Relaxed structures from a DFT study of the reaction SiH4(g) → SiH3* + H* (dissociative adsorption) at the two atoms of one dimer (bare Ge and bare Ge) on otherwise H-covered Ge(001)-2×1

They can include metastable forms and reference structures, such as a clean host or a free molecule. Learned potentials proposed many of the starting structures, and made any amorphous part.

A slab (Ge112H50Si), relaxed in r2SCAN+rVV10 with the first 64 atoms held:
163
Lattice="16.001 0 0 0 16.001 0 0 0 27.5" pbc="T T F"
H 2 0.829 6
H 6 0.829 6
H 10.001 0.829 6
H 14.001 0.829 6
H 2 3.171 6
H 6 3.171 6
H 10.001 3.171 6
H 14.001 3.171 6
H 2 4.829 6
H 6 4.829 6
H 10.001 4.829 6
H 14.001 4.829 6
H 2 7.171 6
H 6 7.171 6
H 10.001 7.171 6
H 14.001 7.171 6
H 2 8.83 6
H 6 8.83 6
H 10.001 8.83 6
H 14.001 8.83 6
H 2 11.172 6
H 6 11.172 6
H 10.001 11.172 6
H 14.001 11.172 6
H 2 12.83 6
H 6 12.83 6
H 10.001 12.83 6
H 14.001 12.83 6
H 2 15.172 6
H 6 15.172 6
H 10.001 15.172 6
H 14.001 15.172 6
Ge 2 2 7
Ge 6 2 7
Ge 10.001 2 7
Ge 14.001 2 7
Ge 2 6 7
Ge 6 6 7
Ge 10.001 6 7
Ge 14.001 6 7
Ge 2 10.001 7
Ge 6 10.001 7
Ge 10.001 10.001 7
Ge 14.001 10.001 7
Ge 2 14.001 7
Ge 6 14.001 7
Ge 10.001 14.001 7
Ge 14.001 14.001 7
Ge 0 2 8.414
Ge 4 2 8.414
Ge 8.001 2 8.414
Ge 12.001 2 8.414
Ge 0 6 8.414
Ge 4 6 8.414
Ge 8.001 6 8.414
Ge 12.001 6 8.414
Ge 0 10.001 8.414
Ge 4 10.001 8.414
Ge 8.001 10.001 8.414
Ge 12.001 10.001 8.414
Ge 0 14.001 8.414
Ge 4 14.001 8.414
Ge 8.001 14.001 8.414
Ge 12.001 14.001 8.414
Ge 4.033 0 9.824
Ge 7.971 0 9.824
Ge 12.033 0 9.822
Ge 15.97 0 9.821
Ge 4.028 4 9.822
Ge 7.969 4.001 9.824
Ge 12.032 4 9.822
Ge 15.964 4.001 9.824
Ge 4.027 8 9.821
Ge 7.973 8.001 9.821
Ge 12.04 8 9.821
Ge 15.966 8.001 9.822
Ge 4.028 12.001 9.822
Ge 7.969 12 9.824
Ge 12.032 12.001 9.822
Ge 15.964 12 9.824
Ge 2 0 11.149
Ge 1.997 4 11.148
Ge 1.997 8 11.148
Ge 10.006 8 11.143
Ge 1.997 12 11.148
Ge 10.003 0 11.151
Ge 10.001 3.999 11.151
Ge 10.002 12.003 11.151
Ge 6.003 0 11.323
Ge 14.003 0 11.318
Ge 5.998 3.996 11.319
Ge 13.996 4.006 11.325
Ge 6 8 11.311
Ge 14.005 8 11.327
Ge 5.997 12.004 11.319
Ge 13.996 11.994 11.325
Ge 1.999 2.001 12.512
Ge 10.005 2 12.514
Ge 1.995 6.001 12.512
Ge 10.042 6.007 12.514
Ge 1.995 10 12.512
Ge 10.042 9.994 12.513
Ge 1.999 14 12.512
Ge 10.005 14.001 12.514
Ge 6.002 2.001 12.788
Ge 13.998 2 12.778
Ge 5.986 6.005 12.773
Ge 13.972 6.002 12.793
Ge 5.986 9.996 12.773
Ge 13.973 9.999 12.792
Ge 6.002 14 12.788
Ge 13.998 14.001 12.777
Ge 8.112 5.968 14.05
Ge 8.113 10.033 14.049
Ge 0.115 2 14.069
Ge 3.881 2 14.072
Ge 8.123 2.001 14.075
Ge 11.887 2.009 14.074
Ge 0.102 5.997 14.058
Ge 3.874 6.001 14.079
Ge 11.88 6.112 14.13
Ge 11.881 9.889 14.13
Ge 0.102 10.004 14.058
Ge 3.875 9.999 14.08
Ge 0.115 14 14.069
Ge 3.881 14 14.072
Ge 8.123 14 14.075
Ge 11.887 13.992 14.074
Ge 9.069 8.001 15.032
Ge 0.749 0 15.33
Ge 3.244 0 15.333
Ge 8.762 0 15.335
Ge 11.259 0 15.33
Ge 0.744 4.004 15.328
Ge 3.24 3.998 15.335
Ge 8.794 3.997 15.331
Ge 11.289 4.037 15.311
Ge 0.719 8 15.317
Ge 3.209 8 15.33
Ge 0.745 11.997 15.328
Ge 3.24 12.002 15.335
Ge 8.793 12.004 15.331
Ge 11.289 11.963 15.311
Ge 11.503 8.001 15.765
H 6.168 6.768 16.746
H 6.163 9.222 16.721
H 0.214 -0.001 16.772
H 3.78 0 16.775
H 8.226 0 16.778
H 11.789 0 16.774
H 0.211 4.003 16.771
H 3.777 4.003 16.777
H 8.227 4.032 16.764
H 11.784 3.997 16.769
H 0.193 8 16.763
H 3.704 8 16.791
H 0.211 11.997 16.771
H 3.777 11.999 16.778
H 8.226 11.968 16.763
H 11.785 12.005 16.769
H 8.237 8.001 16.93
Si 6.76 8.002 17.304
H 6.704 8.019 18.784

A slab (Ge112H50Si), relaxed in r2SCAN+rVV10 with the first 64 atoms held:
163
Lattice="16.001 0 0 0 16.001 0 0 0 27.5" pbc="T T F"
H 2 0.829 6
H 6 0.829 6
H 10.001 0.829 6
H 14.001 0.829 6
H 2 3.171 6
H 6 3.171 6
H 10.001 3.171 6
H 14.001 3.171 6
H 2 4.829 6
H 6 4.829 6
H 10.001 4.829 6
H 14.001 4.829 6
H 2 7.171 6
H 6 7.171 6
H 10.001 7.171 6
H 14.001 7.171 6
H 2 8.83 6
H 6 8.83 6
H 10.001 8.83 6
H 14.001 8.83 6
H 2 11.172 6
H 6 11.172 6
H 10.001 11.172 6
H 14.001 11.172 6
H 2 12.83 6
H 6 12.83 6
H 10.001 12.83 6
H 14.001 12.83 6
H 2 15.172 6
H 6 15.172 6
H 10.001 15.172 6
H 14.001 15.172 6
Ge 2 2 7
Ge 6 2 7
Ge 10.001 2 7
Ge 14.001 2 7
Ge 2 6 7
Ge 6 6 7
Ge 10.001 6 7
Ge 14.001 6 7
Ge 2 10.001 7
Ge 6 10.001 7
Ge 10.001 10.001 7
Ge 14.001 10.001 7
Ge 2 14.001 7
Ge 6 14.001 7
Ge 10.001 14.001 7
Ge 14.001 14.001 7
Ge 0 2 8.414
Ge 4 2 8.414
Ge 8.001 2 8.414
Ge 12.001 2 8.414
Ge 0 6 8.414
Ge 4 6 8.414
Ge 8.001 6 8.414
Ge 12.001 6 8.414
Ge 0 10.001 8.414
Ge 4 10.001 8.414
Ge 8.001 10.001 8.414
Ge 12.001 10.001 8.414
Ge 0 14.001 8.414
Ge 4 14.001 8.414
Ge 8.001 14.001 8.414
Ge 12.001 14.001 8.414
Ge 4.033 0 9.824
Ge 7.971 0 9.824
Ge 12.033 0 9.822
Ge 15.97 0 9.821
Ge 4.028 4 9.822
Ge 7.969 4.002 9.824
Ge 12.033 4 9.822
Ge 15.965 4.001 9.824
Ge 4.027 8 9.821
Ge 7.973 8.001 9.82
Ge 12.042 8 9.82
Ge 15.966 8.001 9.822
Ge 4.028 12.001 9.822
Ge 7.968 11.999 9.824
Ge 12.032 12 9.822
Ge 15.964 12 9.824
Ge 2 0 11.149
Ge 1.998 4 11.148
Ge 10.001 3.996 11.15
Ge 1.998 8.001 11.148
Ge 10.007 8 11.14
Ge 1.997 12.001 11.148
Ge 10.002 0 11.15
Ge 10 12.003 11.152
Ge 6.003 0 11.323
Ge 14.003 0 11.319
Ge 5.997 3.997 11.32
Ge 13.996 4.006 11.325
Ge 6 8.001 11.311
Ge 14.006 8 11.327
Ge 5.997 12.004 11.32
Ge 13.996 11.995 11.325
Ge 1.999 2.001 12.512
Ge 10.005 1.999 12.515
Ge 1.996 6.001 12.512
Ge 10.047 6.006 12.509
Ge 1.996 10 12.512
Ge 10.045 9.992 12.513
Ge 1.999 14 12.512
Ge 10.005 14.002 12.515
Ge 6.002 2.001 12.788
Ge 13.999 2 12.778
Ge 5.987 6.006 12.774
Ge 13.975 6.002 12.793
Ge 5.986 9.995 12.774
Ge 13.975 9.998 12.793
Ge 6.002 14.001 12.788
Ge 13.999 14.001 12.778
Ge 8.118 5.967 14.043
Ge 8.114 10.033 14.049
Ge 0.115 2.001 14.069
Ge 3.881 2 14.072
Ge 8.123 2.001 14.076
Ge 11.887 2.008 14.074
Ge 0.103 5.997 14.059
Ge 3.875 6.001 14.079
Ge 11.883 6.11 14.13
Ge 11.883 9.89 14.131
Ge 0.103 10.005 14.059
Ge 3.874 10 14.08
Ge 0.115 14.001 14.069
Ge 3.881 14.001 14.072
Ge 8.123 14.001 14.075
Ge 11.888 13.993 14.074
Ge 9.074 7.999 15.03
Ge 0.749 0 15.33
Ge 3.244 0 15.333
Ge 8.762 0 15.336
Ge 11.259 0 15.331
Ge 0.745 4.003 15.329
Ge 3.241 3.998 15.335
Ge 8.793 3.998 15.33
Ge 11.289 4.037 15.312
Ge 0.718 8.001 15.318
Ge 3.207 8 15.329
Ge 0.745 11.998 15.329
Ge 3.241 12.004 15.335
Ge 8.793 12.004 15.331
Ge 11.29 11.964 15.312
Ge 11.504 7.999 15.766
H 6.135 6.797 16.569
H 6.16 9.248 16.678
H 0.215 -0.001 16.773
H 3.781 0 16.776
H 8.225 -0.001 16.779
H 11.788 0 16.776
H 0.211 4.003 16.772
H 3.778 4.002 16.778
H 8.224 4.036 16.761
H 11.784 3.996 16.769
H 0.194 7.999 16.764
H 3.705 8 16.789
H 0.211 11.997 16.772
H 3.779 12 16.778
H 8.227 11.968 16.763
H 11.784 12.007 16.769
H 8.203 7.988 16.938
Si 6.707 7.99 17.227
H 6.564 7.924 18.699

A slab (Ge112H50Si), relaxed in r2SCAN+rVV10 with the first 64 atoms held:
163
Lattice="16.001 0 0 0 16.001 0 0 0 27.5" pbc="T T F"
H 2 0.829 6
H 6 0.829 6
H 10.001 0.829 6
H 14.001 0.829 6
H 2 3.171 6
H 6 3.171 6
H 10.001 3.171 6
H 14.001 3.171 6
H 2 4.829 6
H 6 4.829 6
H 10.001 4.829 6
H 14.001 4.829 6
H 2 7.171 6
H 6 7.171 6
H 10.001 7.171 6
H 14.001 7.171 6
H 2 8.83 6
H 6 8.83 6
H 10.001 8.83 6
H 14.001 8.83 6
H 2 11.172 6
H 6 11.172 6
H 10.001 11.172 6
H 14.001 11.172 6
H 2 12.83 6
H 6 12.83 6
H 10.001 12.83 6
H 14.001 12.83 6
H 2 15.172 6
H 6 15.172 6
H 10.001 15.172 6
H 14.001 15.172 6
Ge 2 2 7
Ge 6 2 7
Ge 10.001 2 7
Ge 14.001 2 7
Ge 2 6 7
Ge 6 6 7
Ge 10.001 6 7
Ge 14.001 6 7
Ge 2 10.001 7
Ge 6 10.001 7
Ge 10.001 10.001 7
Ge 14.001 10.001 7
Ge 2 14.001 7
Ge 6 14.001 7
Ge 10.001 14.001 7
Ge 14.001 14.001 7
Ge 0 2 8.414
Ge 4 2 8.414
Ge 8.001 2 8.414
Ge 12.001 2 8.414
Ge 0 6 8.414
Ge 4 6 8.414
Ge 8.001 6 8.414
Ge 12.001 6 8.414
Ge 0 10.001 8.414
Ge 4 10.001 8.414
Ge 8.001 10.001 8.414
Ge 12.001 10.001 8.414
Ge 0 14.001 8.414
Ge 4 14.001 8.414
Ge 8.001 14.001 8.414
Ge 12.001 14.001 8.414
Ge 4.033 0 9.823
Ge 7.972 0 9.823
Ge 12.035 0 9.822
Ge 15.97 0 9.821
Ge 4.027 4 9.821
Ge 7.97 4.001 9.823
Ge 12.033 4.001 9.824
Ge 15.964 4.001 9.824
Ge 4.027 8 9.821
Ge 7.974 8.001 9.82
Ge 12.04 8 9.823
Ge 15.966 8.001 9.822
Ge 4.027 12.001 9.821
Ge 7.97 12 9.823
Ge 12.033 11.999 9.824
Ge 15.964 12 9.824
Ge 2 0 11.149
Ge 10.004 -0.001 11.148
Ge 1.997 4 11.148
Ge 1.997 8.001 11.148
Ge 10.005 7.999 11.146
Ge 1.996 12.001 11.148
Ge 10.001 3.998 11.151
Ge 9.999 12.002 11.152
Ge 6.003 0 11.321
Ge 14.004 0 11.319
Ge 5.998 3.994 11.314
Ge 13.998 4.009 11.329
Ge 6.001 8 11.31
Ge 14.005 8 11.329
Ge 5.997 12.007 11.315
Ge 13.998 11.993 11.329
Ge 2 2 12.511
Ge 10.008 1.998 12.513
Ge 1.995 6.001 12.511
Ge 10.041 6.005 12.518
Ge 1.995 10 12.511
Ge 10.041 9.993 12.52
Ge 1.999 14.001 12.511
Ge 10.007 14.002 12.514
Ge 6.001 2 12.784
Ge 14 2.001 12.779
Ge 5.985 6.001 12.766
Ge 13.978 6.005 12.801
Ge 5.984 10 12.766
Ge 13.979 9.996 12.799
Ge 6.002 14.001 12.786
Ge 14.001 14.001 12.779
Ge 0.117 2.001 14.07
Ge 3.882 1.999 14.071
Ge 8.124 1.998 14.069
Ge 11.888 2.008 14.075
Ge 0.111 6.002 14.068
Ge 3.878 5.999 14.07
Ge 8.105 5.959 14.051
Ge 11.881 6.11 14.134
Ge 11.883 9.893 14.132
Ge 0.111 9.999 14.067
Ge 3.877 10.002 14.071
Ge 8.103 10.046 14.053
Ge 0.117 14 14.07
Ge 3.882 14.001 14.071
Ge 8.124 14.003 14.072
Ge 11.889 13.994 14.073
Ge 9.045 8.004 15.021
Ge 0.751 0 15.33
Ge 3.247 0 15.332
Ge 8.762 0.001 15.334
Ge 11.258 0 15.331
Ge 0.75 4.003 15.33
Ge 3.246 3.999 15.331
Ge 8.791 3.989 15.33
Ge 11.287 4.035 15.314
Ge 0.751 8.001 15.331
Ge 3.247 8 15.33
Ge 0.749 11.998 15.329
Ge 3.245 12.002 15.332
Ge 8.795 12.013 15.333
Ge 11.291 11.967 15.313
Ge 11.48 8.003 15.755
H 0.218 -0.001 16.774
H 3.784 0.001 16.774
H 8.223 0.002 16.775
H 11.786 0 16.776
H 0.219 4 16.774
H 3.785 4.003 16.773
H 8.22 4.01 16.76
H 11.779 3.993 16.774
H 0.222 8 16.776
H 3.792 8.001 16.771
H 8.007 8.048 16.772
H 0.218 12 16.773
H 3.783 12 16.773
H 8.229 11.981 16.766
H 11.783 12.009 16.771
H 9.251 6.426 18.08
Si 8.491 7.688 18.172
H 9.316 8.813 18.65
H 7.259 7.522 18.978
